Relaxed structures from a DFT study of Cd on Ta's site at the coherent twin boundary on (112) in Ta (Im-3m)

They can include metastable forms and reference structures, such as a clean host or a free molecule. Learned potentials proposed many of the starting structures, and made any amorphous part.

A guest at one site (CdTa155), relaxed in r2SCAN with the slip held:
156
Lattice="0 -9.348 0 8.5867 4.674 0 0 0 35.1495" pbc="T T T"
Ta 0.495 -7.011 0.65
Ta 0.497 -2.337 0.647
Ta 3.357 -2.337 0.65
Ta 3.355 -7.011 0.656
Ta 6.214 -2.337 0.654
Ta 6.218 2.337 0.653
Ta 2.408 -4.676 2
Ta 5.272 -4.679 2.008
Ta 8.136 -4.677 1.994
Ta 2.408 0.002 2
Ta 5.272 0.005 2.008
Ta 8.136 0.003 1.994
Ta 1.456 -2.337 3.34
Ta 7.172 -2.337 3.331
Ta 4.325 2.337 3.346
Ta 1.451 -7.011 3.356
Ta 4.315 -2.337 3.351
Ta 7.18 2.337 3.351
Ta 0.494 -4.67 4.695
Ta 3.356 -4.686 4.712
Ta 6.224 -4.68 4.708
Ta 0.494 -0.004 4.695
Ta 3.356 0.012 4.712
Ta 6.224 0.006 4.708
Ta 2.411 -2.337 6.018
Ta 8.099 -2.337 5.974
Ta 2.411 -7.011 6.063
Ta 5.268 -2.337 6.054
Ta 5.236 2.337 6.062
Ta 8.12 2.337 6.063
Ta 1.458 -4.617 7.321
Ta 1.458 -0.057 7.321
Ta 4.297 -4.677 7.381
Ta 7.165 -4.685 7.358
Ta 4.297 0.003 7.381
Ta 7.165 0.011 7.358
Cd 0.575 -7.011 8.719
Ta 3.514 -7.011 8.811
Ta 0.585 -2.337 8.779
Ta 3.414 -2.337 8.751
Ta 6.245 -2.337 8.757
Ta 6.342 2.337 8.78
Ta 2.038 -4.669 10.119
Ta 4.883 -4.669 10.128
Ta 7.726 -4.666 10.127
Ta 2.038 -0.005 10.119
Ta 4.883 -0.005 10.128
Ta 7.726 -0.008 10.127
Ta 0.001 -2.337 11.524
Ta 2.865 -2.337 11.52
Ta 5.748 -2.337 11.515
Ta 5.729 2.337 11.528
Ta 0.011 -7.011 11.566
Ta 2.892 -7.011 11.554
Ta 0.956 -4.677 12.82
Ta 3.822 -4.668 12.83
Ta 6.693 -4.67 12.835
Ta 0.956 0.003 12.82
Ta 3.822 -0.006 12.83
Ta 6.693 -0.004 12.835
Ta 1.922 -7.011 14.182
Ta 1.924 -2.337 14.18
Ta 4.787 -2.337 14.188
Ta 7.65 -2.337 14.213
Ta 4.797 2.337 14.188
Ta 7.651 2.337 14.187
Ta 0.024 -4.673 15.536
Ta 2.885 -4.671 15.533
Ta 5.748 -4.674 15.535
Ta 0.024 -0.001 15.536
Ta 2.885 -0.003 15.533
Ta 5.748 0 15.535
Ta 0.979 -7.011 16.882
Ta 3.84 -7.011 16.877
Ta 0.975 -2.337 16.884
Ta 3.834 -2.337 16.883
Ta 6.697 -2.337 16.889
Ta 6.7 2.337 16.882
Ta 1.927 -4.673 18.233
Ta 4.789 -4.674 18.235
Ta 7.651 -4.675 18.237
Ta 1.927 -0.001 18.233
Ta 4.789 0 18.235
Ta 7.651 0.001 18.237
Ta 0.015 -7.011 19.583
Ta 2.877 -7.011 19.579
Ta 0.011 -2.337 19.585
Ta 2.875 -2.337 19.582
Ta 5.739 -2.337 19.583
Ta 5.737 2.337 19.584
Ta 0.967 -4.673 20.931
Ta 3.829 -4.675 20.931
Ta 6.692 -4.674 20.931
Ta 0.967 -0.001 20.931
Ta 3.829 0.001 20.931
Ta 6.692 0 20.931
Ta 1.926 -7.011 22.279
Ta 1.926 -2.337 22.281
Ta 4.789 -2.337 22.28
Ta 7.651 -2.337 22.281
Ta 4.787 2.337 22.282
Ta 7.649 2.337 22.283
Ta 0.029 -4.674 23.635
Ta 2.892 -4.675 23.634
Ta 5.753 -4.674 23.635
Ta 0.029 0 23.635
Ta 2.892 0.001 23.634
Ta 5.753 0 23.635
Ta 0.98 -7.011 24.941
Ta 3.842 -7.011 24.941
Ta 0.98 -2.337 24.94
Ta 3.843 -2.337 24.94
Ta 6.704 -2.337 24.941
Ta 6.705 2.337 24.941
Ta 1.835 -4.675 26.342
Ta 4.697 -4.674 26.343
Ta 7.56 -4.674 26.343
Ta 1.835 0.001 26.342
Ta 4.697 0 26.343
Ta 7.56 0 26.343
Ta 0.402 -7.011 27.69
Ta 3.265 -7.011 27.69
Ta 0.404 -2.337 27.69
Ta 3.266 -2.337 27.692
Ta 6.127 -2.337 27.691
Ta 6.127 2.337 27.691
Ta 2.409 -4.674 29.092
Ta 5.271 -4.673 29.093
Ta 8.134 -4.674 29.092
Ta 2.409 0 29.092
Ta 5.271 -0.001 29.093
Ta 8.134 0 29.092
Ta 1.46 -7.011 30.397
Ta 1.46 -2.337 30.399
Ta 4.323 -2.337 30.401
Ta 7.184 -2.337 30.399
Ta 4.322 2.337 30.399
Ta 7.184 2.337 30.397
Ta 0.495 -4.674 31.751
Ta 3.358 -4.674 31.754
Ta 6.22 -4.674 31.753
Ta 0.495 0 31.751
Ta 3.358 0 31.754
Ta 6.22 0 31.753
Ta 2.4 -7.011 33.103
Ta 2.4 -2.337 33.102
Ta 5.261 -2.337 33.105
Ta 8.124 -2.337 33.1
Ta 5.262 2.337 33.101
Ta 8.123 2.337 33.099
Ta 1.446 -4.675 34.449
Ta 7.169 -4.674 34.449
Ta 1.446 0.001 34.449
Ta 7.169 0 34.449
Ta 4.307 -4.676 34.452
Ta 4.307 0.002 34.452

A guest at one site (CdTa155), relaxed in r2SCAN with the slip held:
156
Lattice="0 -9.348 0 8.5867 4.674 0 0 0 35.1495" pbc="T T T"
Ta 0.495 -7.005 0.64
Ta 3.353 -7.01 0.645
Ta 0.495 -2.343 0.64
Ta 3.353 -2.338 0.645
Ta 6.217 -2.333 0.656
Ta 6.217 2.333 0.656
Ta 2.405 -4.674 1.984
Ta 5.262 -4.674 2
Ta 8.122 -4.674 1.966
Ta 2.407 0 2.007
Ta 5.281 0 1.994
Ta 8.131 0 2.006
Ta 1.454 -7.002 3.343
Ta 1.454 -2.346 3.343
Ta 4.315 -2.33 3.359
Ta 7.188 -2.343 3.361
Ta 4.315 2.33 3.359
Ta 7.188 2.343 3.361
Ta 0.48 0 4.584
Ta 0.504 -4.674 4.71
Ta 3.385 -4.674 4.674
Ta 6.243 -4.674 4.709
Ta 3.371 0 4.686
Ta 6.199 0 4.702
Ta 2.432 -6.946 6.01
Ta 2.432 -2.402 6.01
Ta 8.127 -2.334 6.042
Ta 8.127 2.334 6.042
Ta 5.271 -2.347 6.063
Ta 5.271 2.347 6.063
Cd 1.469 0 7.313
Ta 1.44 -4.674 7.37
Ta 4.287 -4.674 7.365
Ta 7.137 -4.674 7.38
Ta 4.379 0 7.36
Ta 7.194 0 7.366
Ta 0.57 -6.973 8.787
Ta 3.447 -7.006 8.782
Ta 0.57 -2.375 8.787
Ta 3.447 -2.342 8.782
Ta 6.311 -2.344 8.768
Ta 6.311 2.344 8.768
Ta 2.012 -4.674 10.122
Ta 4.871 -4.674 10.133
Ta 4.873 0 10.097
Ta 7.75 0 10.121
Ta 7.686 -4.674 10.172
Ta 1.984 0 10.173
Ta 0.002 -7.015 11.522
Ta 2.857 -7.024 11.521
Ta 0.002 -2.333 11.522
Ta 2.857 -2.324 11.521
Ta 5.719 -2.34 11.526
Ta 5.719 2.34 11.526
Ta 0.949 -4.674 12.837
Ta 3.81 -4.674 12.837
Ta 0.959 0 12.836
Ta 3.83 0 12.817
Ta 6.685 0 12.832
Ta 6.667 -4.674 12.853
Ta 1.929 -7.01 14.186
Ta 1.929 -2.338 14.186
Ta 4.787 -2.336 14.189
Ta 7.651 -2.333 14.186
Ta 4.787 2.336 14.189
Ta 7.651 2.333 14.186
Ta 0.02 -4.674 15.542
Ta 2.885 -4.674 15.543
Ta 5.748 -4.674 15.537
Ta 0.027 0 15.533
Ta 2.89 0 15.535
Ta 5.747 0 15.535
Ta 0.981 -7.011 16.885
Ta 3.841 -7.012 16.888
Ta 0.981 -2.337 16.885
Ta 3.841 -2.336 16.888
Ta 6.705 -2.337 16.888
Ta 6.705 2.337 16.888
Ta 1.931 -4.674 18.234
Ta 4.795 -4.674 18.234
Ta 7.656 -4.674 18.236
Ta 1.931 0 18.233
Ta 4.792 0 18.237
Ta 7.654 0 18.238
Ta 0.019 -7.011 19.584
Ta 2.881 -7.011 19.584
Ta 0.019 -2.337 19.584
Ta 2.881 -2.337 19.584
Ta 5.744 -2.336 19.584
Ta 5.744 2.336 19.584
Ta 0.974 -4.674 20.933
Ta 3.836 -4.674 20.933
Ta 6.698 -4.674 20.932
Ta 0.973 0 20.932
Ta 3.836 0 20.935
Ta 6.699 0 20.934
Ta 1.932 -7.011 22.281
Ta 1.932 -2.337 22.281
Ta 4.794 -2.337 22.282
Ta 7.656 -2.337 22.282
Ta 4.794 2.337 22.282
Ta 7.656 2.337 22.282
Ta 0.035 -4.674 23.635
Ta 2.896 -4.674 23.634
Ta 5.759 -4.674 23.635
Ta 0.035 0 23.635
Ta 2.897 0 23.634
Ta 5.759 0 23.636
Ta 0.985 -7.011 24.941
Ta 3.848 -7.011 24.941
Ta 0.985 -2.337 24.941
Ta 3.848 -2.337 24.941
Ta 6.709 -2.338 24.942
Ta 6.709 2.338 24.942
Ta 1.837 -4.674 26.344
Ta 4.7 -4.674 26.344
Ta 7.563 -4.674 26.344
Ta 1.837 0 26.34
Ta 4.699 0 26.344
Ta 7.56 0 26.343
Ta 0.401 -7.011 27.69
Ta 3.263 -7.012 27.689
Ta 0.401 -2.337 27.69
Ta 3.263 -2.336 27.689
Ta 6.125 -2.337 27.691
Ta 6.125 2.337 27.691
Ta 2.406 -4.674 29.092
Ta 5.269 -4.674 29.094
Ta 8.128 -4.674 29.094
Ta 2.406 0 29.089
Ta 5.268 0 29.093
Ta 8.131 0 29.091
Ta 1.454 -7.011 30.397
Ta 1.454 -2.337 30.397
Ta 4.317 -2.336 30.4
Ta 7.179 -2.337 30.4
Ta 4.317 2.336 30.4
Ta 7.179 2.337 30.4
Ta 0.488 -4.674 31.749
Ta 0.492 0 31.748
Ta 3.353 -4.674 31.75
Ta 6.215 -4.674 31.756
Ta 3.353 0 31.753
Ta 6.213 0 31.751
Ta 2.392 -7.01 33.096
Ta 2.392 -2.338 33.096
Ta 5.254 -2.335 33.101
Ta 8.117 -2.337 33.099
Ta 5.254 2.335 33.101
Ta 8.117 2.337 33.099
Ta 1.44 -4.674 34.443
Ta 4.302 -4.674 34.446
Ta 1.442 0 34.448
Ta 7.161 -4.674 34.456
Ta 4.302 0 34.459
Ta 7.16 0 34.454

A guest at one site (CdTa155), relaxed in r2SCAN with the slip held:
156
Lattice="0 -9.348 0 8.5867 4.674 0 0 0 35.1495" pbc="T T T"
Ta 0.491 -7.011 0.629
Ta 3.357 -2.337 0.644
Ta 6.227 2.337 0.64
Ta 3.357 -7.011 0.658
Ta 0.496 -2.337 0.653
Ta 6.215 -2.337 0.658
Ta 2.405 -4.669 2.002
Ta 5.266 -4.685 2.012
Ta 8.138 -4.669 2.004
Ta 2.405 -0.005 2.002
Ta 5.266 0.011 2.012
Ta 8.138 -0.005 2.004
Ta 1.436 -7.011 3.273
Ta 4.329 -2.337 3.325
Ta 4.321 2.337 3.341
Ta 7.151 2.337 3.336
Ta 1.446 -2.337 3.36
Ta 7.191 -2.337 3.361
Ta 0.488 -4.671 4.687
Ta 6.228 -4.672 4.707
Ta 3.388 -4.617 4.669
Ta 3.388 -0.057 4.669
Ta 0.488 -0.003 4.687
Ta 6.228 -0.002 4.707
Ta 8.14 2.337 6.046
Cd 2.403 -7.011 6.06
Ta 2.392 -2.337 6.052
Ta 5.228 -2.337 6.058
Ta 8.048 -2.337 6.059
Ta 5.324 2.337 6.055
Ta 4.289 -4.688 7.38
Ta 7.152 -4.674 7.366
Ta 1.405 -4.607 7.38
Ta 1.405 -0.067 7.38
Ta 4.289 0.014 7.38
Ta 7.152 0 7.366
Ta 0.578 -7.011 8.771
Ta 0.569 -2.337 8.802
Ta 3.448 -2.337 8.761
Ta 6.342 -2.337 8.777
Ta 6.296 2.337 8.766
Ta 3.475 -7.011 8.85
Ta 2.026 -4.681 10.115
Ta 4.889 -4.666 10.109
Ta 7.751 -4.678 10.12
Ta 2.026 0.007 10.115
Ta 4.889 -0.008 10.109
Ta 7.751 0.004 10.12
Ta 0.018 -7.011 11.511
Ta 2.881 -7.011 11.544
Ta 0.013 -2.337 11.542
Ta 2.873 -2.337 11.519
Ta 5.739 -2.337 11.521
Ta 5.736 2.337 11.521
Ta 0.968 -4.675 12.833
Ta 3.834 -4.671 12.831
Ta 6.691 -4.671 12.833
Ta 0.968 0.001 12.833
Ta 3.834 -0.003 12.831
Ta 6.691 -0.003 12.833
Ta 1.933 -7.011 14.185
Ta 1.932 -2.337 14.187
Ta 4.795 -2.337 14.185
Ta 7.658 -2.337 14.183
Ta 4.794 2.337 14.186
Ta 7.653 2.337 14.185
Ta 0.023 -4.674 15.536
Ta 2.886 -4.672 15.536
Ta 5.749 -4.672 15.535
Ta 0.023 0 15.536
Ta 2.886 -0.002 15.536
Ta 5.749 -0.002 15.535
Ta 0.977 -7.011 16.883
Ta 3.838 -7.011 16.884
Ta 0.977 -2.337 16.885
Ta 3.839 -2.337 16.882
Ta 6.703 -2.337 16.884
Ta 6.7 2.337 16.882
Ta 1.924 -4.674 18.232
Ta 4.787 -4.674 18.232
Ta 7.649 -4.674 18.232
Ta 1.924 0 18.232
Ta 4.787 0 18.232
Ta 7.649 0 18.232
Ta 0.009 -7.011 19.581
Ta 2.871 -7.011 19.582
Ta 0.01 -2.337 19.582
Ta 2.872 -2.337 19.583
Ta 5.734 -2.337 19.582
Ta 5.734 2.337 19.582
Ta 0.963 -4.674 20.931
Ta 3.825 -4.674 20.931
Ta 6.688 -4.674 20.931
Ta 0.963 0 20.931
Ta 3.825 0 20.931
Ta 6.688 0 20.931
Ta 1.922 -7.011 22.279
Ta 1.922 -2.337 22.279
Ta 4.785 -2.337 22.279
Ta 7.647 -2.337 22.28
Ta 4.784 2.337 22.28
Ta 7.646 2.337 22.279
Ta 0.025 -4.674 23.633
Ta 2.887 -4.674 23.633
Ta 5.75 -4.674 23.634
Ta 0.025 0 23.633
Ta 2.887 0 23.633
Ta 5.75 0 23.634
Ta 0.975 -7.011 24.939
Ta 3.838 -7.011 24.94
Ta 0.977 -2.337 24.939
Ta 3.839 -2.337 24.94
Ta 6.7 -2.337 24.94
Ta 6.701 2.337 24.94
Ta 1.833 -4.674 26.341
Ta 4.695 -4.675 26.343
Ta 7.558 -4.674 26.342
Ta 1.833 0 26.341
Ta 4.695 0.001 26.343
Ta 7.558 0 26.342
Ta 0.404 -7.011 27.69
Ta 3.267 -7.011 27.69
Ta 0.406 -2.337 27.688
Ta 3.268 -2.337 27.689
Ta 6.13 -2.337 27.69
Ta 6.13 2.337 27.69
Ta 2.414 -4.674 29.091
Ta 5.276 -4.675 29.092
Ta 8.138 -4.674 29.093
Ta 2.414 0 29.091
Ta 5.276 0.001 29.092
Ta 8.138 0 29.093
Ta 1.464 -7.011 30.396
Ta 1.463 -2.337 30.396
Ta 4.327 -2.337 30.398
Ta 7.189 -2.337 30.4
Ta 4.327 2.337 30.4
Ta 7.188 2.337 30.398
Ta 0.499 -4.674 31.749
Ta 3.362 -4.674 31.749
Ta 0.499 0 31.749
Ta 3.362 0 31.749
Ta 6.223 -4.674 31.751
Ta 6.223 0 31.751
Ta 2.403 -7.011 33.103
Ta 2.404 -2.337 33.099
Ta 5.263 -2.337 33.098
Ta 8.122 -2.337 33.103
Ta 5.263 2.337 33.105
Ta 8.124 2.337 33.102
Ta 1.447 -4.671 34.447
Ta 4.307 -4.673 34.448
Ta 1.447 -0.003 34.447
Ta 4.307 -0.001 34.448
Ta 7.171 -4.676 34.455
Ta 7.171 0.002 34.455

A guest at one site (CdTa155), relaxed in r2SCAN with the slip held:
156
Lattice="0 -9.348 0 8.5867 4.674 0 0 0 35.1495" pbc="T T T"
Ta 0.489 -7.009 0.646
Ta 3.387 -6.952 0.617
Ta 3.387 -2.396 0.617
Ta 0.489 -2.339 0.646
Ta 6.227 -2.341 0.662
Ta 6.227 2.341 0.662
Ta 2.408 -4.674 2.005
Ta 5.241 -4.674 2.007
Ta 8.055 -4.674 2.005
Cd 2.407 0 2.001
Ta 5.349 0 1.997
Ta 8.163 0 2.004
Ta 7.173 -2.335 3.349
Ta 7.173 2.335 3.349
Ta 1.423 -6.953 3.39
Ta 1.423 -2.395 3.39
Ta 4.321 -2.338 3.363
Ta 4.321 2.338 3.363
Ta 0.48 -4.674 4.731
Ta 3.362 -4.674 4.697
Ta 6.242 -4.674 4.715
Ta 0.489 0 4.713
Ta 6.209 0 4.698
Ta 3.381 0 4.777
Ta 2.398 -7.01 6.055
Ta 2.398 -2.338 6.055
Ta 5.253 -2.337 6.051
Ta 8.121 -2.346 6.052
Ta 5.253 2.337 6.051
Ta 8.121 2.346 6.052
Ta 1.441 -4.674 7.378
Ta 4.303 -4.674 7.363
Ta 7.155 -4.674 7.376
Ta 1.448 0 7.356
Ta 4.31 0 7.388
Ta 7.171 0 7.363
Ta 0.585 -7.013 8.771
Ta 3.444 -7.011 8.773
Ta 0.585 -2.335 8.771
Ta 3.444 -2.337 8.773
Ta 6.309 -2.34 8.765
Ta 6.309 2.34 8.765
Ta 2.017 -4.674 10.125
Ta 4.88 -4.674 10.114
Ta 7.741 -4.674 10.118
Ta 2.015 0 10.113
Ta 4.883 0 10.124
Ta 7.743 0 10.114
Ta 0.011 -7.01 11.521
Ta 2.874 -7.013 11.523
Ta 0.011 -2.338 11.521
Ta 2.874 -2.335 11.523
Ta 5.736 -2.34 11.522
Ta 5.736 2.34 11.522
Ta 0.962 -4.674 12.828
Ta 3.825 -4.674 12.828
Ta 6.688 -4.674 12.829
Ta 0.965 0 12.827
Ta 3.827 0 12.83
Ta 6.687 0 12.825
Ta 1.928 -7.011 14.182
Ta 1.928 -2.337 14.182
Ta 4.79 -2.337 14.182
Ta 7.652 -2.337 14.181
Ta 4.79 2.337 14.182
Ta 7.652 2.337 14.181
Ta 0.023 -4.674 15.531
Ta 2.886 -4.674 15.532
Ta 5.748 -4.674 15.531
Ta 0.024 0 15.53
Ta 2.886 0 15.532
Ta 5.749 0 15.531
Ta 0.978 -7.012 16.88
Ta 3.84 -7.011 16.881
Ta 0.978 -2.336 16.88
Ta 3.84 -2.337 16.881
Ta 6.702 -2.337 16.88
Ta 6.702 2.337 16.88
Ta 1.926 -4.674 18.23
Ta 4.788 -4.674 18.23
Ta 7.651 -4.674 18.23
Ta 1.926 0 18.23
Ta 4.789 0 18.231
Ta 7.651 0 18.229
Ta 0.013 -7.011 19.58
Ta 2.875 -7.012 19.58
Ta 0.013 -2.337 19.58
Ta 2.875 -2.336 19.58
Ta 5.737 -2.337 19.58
Ta 5.737 2.337 19.58
Ta 0.968 -4.674 20.928
Ta 3.83 -4.674 20.928
Ta 6.692 -4.674 20.928
Ta 0.967 0 20.929
Ta 3.83 0 20.93
Ta 6.692 0 20.928
Ta 1.926 -7.01 22.278
Ta 1.926 -2.338 22.278
Ta 4.788 -2.337 22.278
Ta 7.65 -2.337 22.278
Ta 4.788 2.337 22.278
Ta 7.65 2.337 22.278
Ta 0.029 -4.674 23.632
Ta 2.891 -4.674 23.632
Ta 5.753 -4.674 23.631
Ta 0.028 0 23.633
Ta 2.891 0 23.631
Ta 5.754 0 23.631
Ta 0.979 -7.012 24.939
Ta 3.842 -7.012 24.938
Ta 0.979 -2.336 24.939
Ta 3.842 -2.336 24.938
Ta 6.704 -2.338 24.938
Ta 6.704 2.338 24.938
Ta 1.832 -4.674 26.341
Ta 4.694 -4.674 26.34
Ta 7.559 -4.674 26.345
Ta 1.836 0 26.34
Ta 4.697 0 26.341
Ta 7.557 0 26.339
Ta 0.404 -7.011 27.688
Ta 3.265 -7.011 27.688
Ta 0.404 -2.337 27.688
Ta 3.265 -2.337 27.688
Ta 6.127 -2.337 27.687
Ta 6.127 2.337 27.687
Ta 2.412 -4.674 29.091
Ta 5.274 -4.674 29.087
Ta 8.134 -4.674 29.097
Ta 2.412 0 29.093
Ta 5.273 0 29.095
Ta 8.135 0 29.094
Ta 1.462 -7.008 30.397
Ta 1.462 -2.34 30.397
Ta 4.323 -2.338 30.396
Ta 7.187 -2.335 30.402
Ta 4.323 2.338 30.396
Ta 7.187 2.335 30.402
Ta 3.356 -4.674 31.747
Ta 0.491 0 31.733
Ta 6.228 0 31.743
Ta 0.495 -4.674 31.756
Ta 6.216 -4.674 31.754
Ta 3.359 0 31.76
Ta 2.396 -7.007 33.106
Ta 2.396 -2.341 33.106
Ta 5.259 -2.327 33.112
Ta 8.129 -2.34 33.11
Ta 5.259 2.327 33.112
Ta 8.129 2.34 33.11
Ta 4.321 -4.674 34.427
Ta 1.424 0 34.378
Ta 4.318 0 34.444
Ta 7.142 0 34.445
Ta 1.44 -4.674 34.465
Ta 7.182 -4.674 34.458

A guest at one site (CdTa155), relaxed in r2SCAN with the slip held:
156
Lattice="0 -9.348 0 8.5867 4.674 0 0 0 35.1495" pbc="T T T"
Cd 0.495 -7.011 0.655
Ta 3.434 -7.011 0.654
Ta 0.495 -2.337 0.655
Ta 3.329 -2.337 0.655
Ta 6.144 -2.337 0.655
Ta 6.248 2.337 0.654
Ta 2.414 -4.67 2.009
Ta 5.264 -4.677 1.997
Ta 8.102 -4.734 2.043
Ta 2.414 -0.004 2.009
Ta 5.264 0.003 1.997
Ta 8.102 0.06 2.043
Ta 1.461 -2.337 3.346
Ta 1.473 -7.011 3.428
Ta 4.342 -2.337 3.365
Ta 7.171 -2.337 3.36
Ta 4.306 2.337 3.351
Ta 7.166 2.337 3.384
Ta 0.502 -4.672 4.703
Ta 3.356 -4.675 4.697
Ta 6.225 -4.664 4.696
Ta 0.502 -0.002 4.703
Ta 3.356 0.001 4.697
Ta 6.225 -0.01 4.696
Ta 2.403 -7.011 6.078
Ta 2.396 -2.337 6.056
Ta 5.249 -2.337 6.067
Ta 8.12 -2.337 6.052
Ta 5.262 2.337 6.057
Ta 8.122 2.337 6.068
Ta 1.445 -4.672 7.371
Ta 4.308 -4.671 7.363
Ta 7.172 -4.673 7.369
Ta 1.445 -0.002 7.371
Ta 4.308 -0.003 7.363
Ta 7.172 -0.001 7.369
Ta 0.587 -7.011 8.768
Ta 3.452 -7.011 8.768
Ta 0.585 -2.337 8.771
Ta 3.45 -2.337 8.766
Ta 6.312 -2.337 8.765
Ta 6.313 2.337 8.774
Ta 2.018 -4.674 10.122
Ta 4.88 -4.673 10.118
Ta 7.742 -4.673 10.119
Ta 2.018 0 10.122
Ta 4.88 -0.001 10.118
Ta 7.742 -0.001 10.119
Ta 0.013 -7.011 11.52
Ta 2.874 -7.011 11.521
Ta 0.011 -2.337 11.52
Ta 2.874 -2.337 11.521
Ta 5.737 -2.337 11.52
Ta 5.735 2.337 11.518
Ta 0.961 -4.675 12.828
Ta 3.823 -4.673 12.826
Ta 6.685 -4.674 12.827
Ta 0.961 0.001 12.828
Ta 3.823 -0.001 12.826
Ta 6.685 0 12.827
Ta 1.927 -7.011 14.181
Ta 1.927 -2.337 14.181
Ta 4.789 -2.337 14.182
Ta 7.651 -2.337 14.181
Ta 4.789 2.337 14.18
Ta 7.651 2.337 14.181
Ta 0.023 -4.674 15.531
Ta 2.885 -4.674 15.531
Ta 5.747 -4.674 15.53
Ta 0.023 0 15.531
Ta 2.885 0 15.531
Ta 5.747 0 15.53
Ta 0.978 -7.011 16.879
Ta 3.839 -7.011 16.88
Ta 0.977 -2.337 16.88
Ta 3.84 -2.337 16.88
Ta 6.702 -2.337 16.879
Ta 6.701 2.337 16.878
Ta 1.926 -4.674 18.23
Ta 4.789 -4.674 18.229
Ta 7.651 -4.674 18.229
Ta 1.926 0 18.23
Ta 4.789 0 18.229
Ta 7.651 0 18.229
Ta 0.013 -7.011 19.58
Ta 2.876 -7.011 19.58
Ta 0.014 -2.337 19.579
Ta 2.876 -2.337 19.58
Ta 5.738 -2.337 19.579
Ta 5.737 2.337 19.579
Ta 0.968 -4.674 20.928
Ta 3.831 -4.674 20.928
Ta 6.693 -4.674 20.928
Ta 0.968 0 20.928
Ta 3.831 0 20.928
Ta 6.693 0 20.928
Ta 1.926 -7.011 22.278
Ta 1.926 -2.337 22.277
Ta 4.789 -2.337 22.278
Ta 7.651 -2.337 22.277
Ta 4.789 2.337 22.277
Ta 7.651 2.337 22.277
Ta 0.029 -4.675 23.631
Ta 2.892 -4.674 23.631
Ta 5.754 -4.675 23.632
Ta 0.029 0.001 23.631
Ta 2.892 0 23.631
Ta 5.754 0.001 23.632
Ta 0.977 -7.011 24.939
Ta 3.841 -7.011 24.939
Ta 0.98 -2.337 24.939
Ta 3.842 -2.337 24.94
Ta 6.703 -2.337 24.938
Ta 6.704 2.337 24.938
Ta 1.835 -4.675 26.34
Ta 4.697 -4.675 26.341
Ta 7.56 -4.674 26.337
Ta 1.835 0.001 26.34
Ta 4.697 0.001 26.341
Ta 7.56 0 26.337
Ta 0.404 -7.011 27.691
Ta 3.265 -7.011 27.694
Ta 0.406 -2.337 27.688
Ta 3.265 -2.337 27.685
Ta 6.125 -2.337 27.691
Ta 6.128 2.337 27.693
Ta 2.406 -4.675 29.09
Ta 5.27 -4.677 29.096
Ta 8.133 -4.676 29.087
Ta 2.406 0.001 29.09
Ta 5.27 0.003 29.096
Ta 8.133 0.002 29.087
Ta 1.458 -7.011 30.407
Ta 1.456 -2.337 30.391
Ta 4.316 -2.337 30.402
Ta 7.175 -2.337 30.381
Ta 4.328 2.337 30.392
Ta 7.182 2.337 30.403
Ta 0.488 -4.672 31.755
Ta 3.353 -4.684 31.763
Ta 6.221 -4.673 31.762
Ta 0.488 -0.002 31.755
Ta 3.353 0.01 31.763
Ta 6.221 -0.001 31.762
Ta 8.105 -2.337 33.031
Ta 2.407 -7.011 33.099
Ta 2.411 -2.337 33.075
Ta 5.272 -2.337 33.107
Ta 5.236 2.337 33.094
Ta 8.116 2.337 33.113
Ta 7.163 -4.678 34.45
Ta 1.475 -4.614 34.416
Ta 1.475 -0.06 34.416
Ta 7.163 0.004 34.45
Ta 4.314 -4.671 34.461
Ta 4.314 -0.003 34.461
